Relaxed point defects in UPt5 (F-43m)

Each is one defect in a periodic cell, named by the atoms that it adds and removes. Nearby atoms may have rearranged, and its site needn't be the most stable one. Unless it was free, the lattice is the bulk crystal's, which may come from another functional.

One interstitial C atom (CPt10U2, net moment 3 μB), relaxed in r2SCAN with the lattice free:
13
Lattice="-3.7847 0.0281 3.8069 3.7763 0.0046 3.7986 -0.0234 7.555 0.0326" pbc="T T T"
Pt -0.933 2.922 1.178
Pt 1.764 1.996 2.005
Pt 1.102 6.871 2.781
Pt -1.048 0.918 2.951
Pt -2.936 2.854 2.99
Pt 2.632 4.622 2.96
C -2.12 6.422 3.501
U 3.664 0.229 3.879
U -0.018 3.699 3.902
Pt -2.892 4.9 4.722
Pt 0.919 1.075 4.764
Pt -0.619 6.436 4.824
Pt 2.013 5.683 5.534
